Relaxed surfaces of Sc2GeTe4 (C2/m)

Miller indices refer to the conventional cell with roughly a = 15.3 Å, b = 4.1 Å, c = 7.1 Å, beta = 116.3°. A slab's termination, or an adsorbate's site, needn't be the most stable one. Unless it was free, the lattice is the bulk crystal's, which may come from another functional.

A (100) slab (4 Ge, 8 Sc and 16 Te atoms), relaxed in PBEsol:
28
Lattice="7.1212 0 0 0 8.1879 0 0 0 28.6329" pbc="T T F"
Ge 0.011 0 7.872
Te 2.458 0 9.091
Te 2.49 4.094 9.095
Te 6.039 2.061 9.292
Te 6.039 6.127 9.292
Sc 3.534 2.094 10.795
Sc 3.534 6.094 10.795
Sc 0.318 4.094 10.898
Sc 0.188 0 11.057
Te 4.818 0 12.513
Te 4.924 4.094 12.457
Te 1.308 2.059 12.662
Te 1.308 6.129 12.662
Ge 3.754 2.058 14.316
Ge 3.754 6.13 14.316
Te 6.2 2.059 15.97
Te 6.2 6.129 15.97
Te 2.69 0 16.12
Te 2.584 4.094 16.175
Sc 0.199 0 17.576
Sc 0.069 4.094 17.735
Sc 3.974 2.094 17.838
Sc 3.974 6.094 17.838
Te 1.469 2.061 19.341
Te 1.469 6.127 19.341
Te 5.05 0 19.541
Te 5.018 4.094 19.537
Ge 0.376 0 20.76

A (20-1) slab (3 Ge, 6 Sc and 12 Te atoms), relaxed in PBEsol:
21
Lattice="4.0939 0 0 2.047 7.8256 0 0 0 31.0871" pbc="T T F"
Te 4.094 6.647 7.336
Te 4.094 2.674 7.929
Sc 2.047 4.669 8.05
Ge 2.047 7.749 9.149
Sc 4.094 3.132 10.83
Te 2.047 5.187 10.788
Te 2.047 1.041 11.112
Te 4.094 3.308 13.713
Sc 2.047 1.171 14.027
Te 2.047 7.027 14.206
Ge 2.047 4.41 15.544
Te 2.047 1.792 16.881
Sc 2.047 7.648 17.06
Te 4.094 5.511 17.374
Te 2.047 7.778 19.976
Te 2.047 3.632 20.299
Sc 4.094 5.687 20.257
Ge 2.047 1.071 21.938
Sc 2.047 4.15 23.037
Te 4.094 6.145 23.158
Te 4.094 2.172 23.751

A (11-1) slab (4 Ge, 8 Sc and 16 Te atoms), relaxed in PBEsol:
28
Lattice="7.9168 0 0 -3.8295 7.125 0 0 0 27.9535" pbc="T T F"
Te -0.742 2.745 7.323
Te 1.177 6.648 7.319
Ge 7.451 0.199 8.425
Sc 4.905 1.973 8.84
Sc -0.711 5.131 8.869
Te 4.519 4.552 9.831
Te 2.523 0.745 9.865
Te 6.469 0.889 11.001
Te 0.757 4.392 11.085
Sc -1.911 3.677 12.106
Ge 1.157 1.682 12.196
Sc 0.191 6.938 12.244
Te 3.71 2.51 13.413
Te -2.366 6.176 13.406
Te -0.534 2.726 14.541
Te 1.713 6.184 14.548
Sc -0.845 5.422 15.71
Sc 5.087 1.558 15.848
Ge 2.019 3.553 15.758
Te 2.418 0.843 16.868
Te 4.624 4.346 16.953
Te 6.573 0.684 18.122
Te 0.652 4.49 18.088
Sc 3.887 0.104 19.084
Sc -1.729 3.263 19.113
Ge 3.641 5.036 19.529
Te 3.917 2.49 20.63
Te -1.831 5.712 20.634

A (111) slab (8 Ge, 16 Sc and 32 Te atoms), relaxed in PBEsol:
56
Lattice="8.2141 0 0 -3.7979 15.3714 0 0 0 27.5835" pbc="T T F"
Ge -0.008 0.219 7.772
Te -1.745 10.539 8.417
Te 2.192 10.352 8.55
Te 4.067 2.619 8.608
Te 0.079 2.786 8.7
Sc 0.326 12.377 9.039
Te 2.393 14.409 9.237
Sc 2.286 4.736 9.262
Te -0.009 6.46 9.338
Te 4.241 6.698 9.315
Sc 4.267 12.097 9.339
Te -1.887 14.337 9.318
Sc 6.024 4.502 9.42
Ge 0.063 9.307 10.237
Ge 2.166 1.75 10.536
Te 0.192 12.011 11.822
Te 2.097 4.248 12.043
Te 6.233 4.114 12.135
Te 4.372 11.811 12.07
Sc 4.28 6.357 12.169
Sc 2.404 14.001 12.165
Sc -0.052 6.242 12.307
Sc -1.937 13.946 12.331
Te -1.966 8.366 12.445
Te 4.049 0.534 12.525
Te -0.091 0.673 12.454
Te 2.094 8.209 12.478
Ge 2.138 10.817 13.717
Ge 4.124 3.247 13.867
Te 0.015 5.698 15.139
Te 4.169 5.855 15.105
Te -1.86 13.39 15.13
Te 2.214 13.529 15.059
Sc -0.015 0.118 15.252
Sc -1.899 7.821 15.277
Sc 3.859 0.063 15.418
Sc 1.983 7.706 15.415
Te 0.029 9.949 15.449
Te 1.891 2.253 15.514
Te 4.166 9.816 15.54
Te 6.07 2.052 15.762
Ge 4.097 12.314 17.048
Ge 6.2 4.757 17.347
Sc 1.996 1.967 18.245
Te 6.272 7.604 18.246
Sc 0.239 9.562 18.164
Te 2.022 7.366 18.269
Sc 3.977 9.328 18.321
Te 0.072 15.026 18.346
Te 4.352 15.098 18.265
Sc 5.936 1.686 18.545
Te -2.03 11.278 18.883
Te 4.071 3.712 19.034
Te 2.196 11.444 18.975
Te -0.206 3.524 19.166
Ge -1.943 13.844 19.812

A (110) slab (4 Ge, 8 Sc and 16 Te atoms), relaxed in PBEsol:
28
Lattice="7.1212 0 0 -3.3672 7.1651 0 0 0 29.5385" pbc="T T F"
Te 6.046 1.22 7.39
Te 1.504 4.179 7.982
Sc 3.705 2.431 8.322
Ge 3.384 6.077 8.821
Te 2.413 0.306 9.438
Sc 0.273 2.264 9.752
Te 4.949 3.695 10.443
Te 2.652 7.131 11.314
Sc 3.513 1.41 11.832
Te 1.299 3.236 12.28
Ge 3.717 4.829 12.825
Te -0.915 6.383 13.313
Sc 0.258 1.051 13.79
Te 4.866 2.438 14.236
Te 2.642 6.044 15.303
Sc 3.496 0.266 15.748
Te 1.302 2.099 16.226
Ge 3.791 3.653 16.713
Te -0.913 5.246 17.258
Sc -3.126 7.073 17.707
Te 4.856 1.351 18.225
Te 2.559 4.787 19.095
Sc 0.114 6.219 19.786
Te 1.34 1.011 20.1
Ge 4.123 2.405 20.717
Sc 3.803 6.051 21.216
Te -1.118 4.303 21.557
Te 4.829 0.097 22.149

A (40-1) slab (8 Ge, 16 Sc and 32 Te atoms), relaxed in PBEsol:
56
Lattice="8.1879 0 0 2.047 12.8614 0 0 0 30.1073" pbc="T T F"
Te 4.099 3.155 7.626
Ge 8.187 0.405 7.744
Te 8.184 3.153 7.721
Sc 2.136 4.827 8.781
Sc 6.053 4.839 8.795
Te 8.193 6.807 8.963
Te 4.086 6.946 9.076
Te 2.034 0.12 9.556
Te 6.152 0.116 9.555
Sc 4.097 2.08 10.254
Sc 8.182 2.088 10.485
Ge 2.038 6.852 11.199
Ge 6.149 6.893 11.188
Te 2.039 9.764 11.263
Te 6.145 9.798 11.286
Te 2.083 3.83 11.393
Te 6.105 3.835 11.4
Sc 4.06 11.561 12.124
Sc 8.222 11.57 12.133
Te 4.091 0.697 12.824
Te 8.19 0.736 13.007
Te 4.099 6.86 13.37
Te 8.182 6.871 13.398
Sc 2.05 8.886 14.079
Sc 6.137 8.893 14.085
Te 4.091 10.716 14.893
Te 8.19 10.713 14.897
Ge 2.081 0.822 15.055
Ge 6.107 0.815 15.052
Te 2.044 3.786 15.211
Te 6.144 3.783 15.214
Sc 4.098 5.606 16.022
Sc 8.185 5.613 16.029
Te 2.053 7.628 16.71
Te 6.136 7.639 16.738
Te 8.186 0.901 17.1
Te 4.097 0.94 17.283
Sc 2.012 2.929 17.974
Sc 6.175 2.937 17.983
Te 4.13 10.664 18.708
Te 8.152 10.669 18.714
Te 4.09 4.701 18.822
Te 8.195 4.735 18.844
Ge 4.086 7.605 18.92
Ge 8.197 7.647 18.909
Sc 2.053 12.411 19.623
Sc 6.138 12.419 19.854
Te 2.036 1.521 20.552
Te 6.154 1.517 20.552
Te 6.149 7.553 21.031
Te 2.042 7.692 21.144
Sc 4.182 9.66 21.312
Sc 8.099 9.671 21.327
Ge 8.189 1.232 22.363
Te 2.051 11.346 22.386
Te 6.136 11.343 22.481

A (112) slab (5 Ge, 10 Sc and 20 Te atoms), relaxed in PBEsol:
35
Lattice="7.9168 0 0 0.9117 10.813 0 0 0 26.2111" pbc="T T F"
Te 7.626 8.44 7.502
Te 2.084 3.516 8.059
Sc 0.505 5.823 8.266
Ge 5.205 9.267 8.498
Te 6.014 4.579 8.629
Sc 7.68 2.321 9.129
Te 2.147 10.684 9.217
Te 5.27 0.81 9.649
Sc 7.881 9.218 10.334
Ge 2.628 1.929 10.482
Te 1.324 6.738 10.724
Te 5.191 7.92 10.875
Sc 6.6 5.445 11.309
Te 8.095 2.925 11.882
Te 4.276 4.033 12.139
Sc 5.676 1.465 12.64
Te 3.135 0.286 13.132
Ge 1.712 5.133 13.106
Te 8.206 9.981 13.079
Sc 5.666 8.802 13.571
Te 7.065 6.234 14.072
Te 3.247 7.342 14.329
Sc 4.742 4.822 14.902
Te 6.151 2.347 15.336
Te 2.101 3.528 15.487
Ge 0.797 8.338 15.729
Sc 3.461 1.049 15.877
Te 6.072 9.457 16.562
Te 2.189 10.395 16.994
Sc 3.662 7.946 17.082
Te 5.327 5.688 17.583
Ge 6.136 1 17.714
Sc 2.92 4.444 17.945
Te 1.341 6.751 18.152
Te 3.716 1.827 18.709
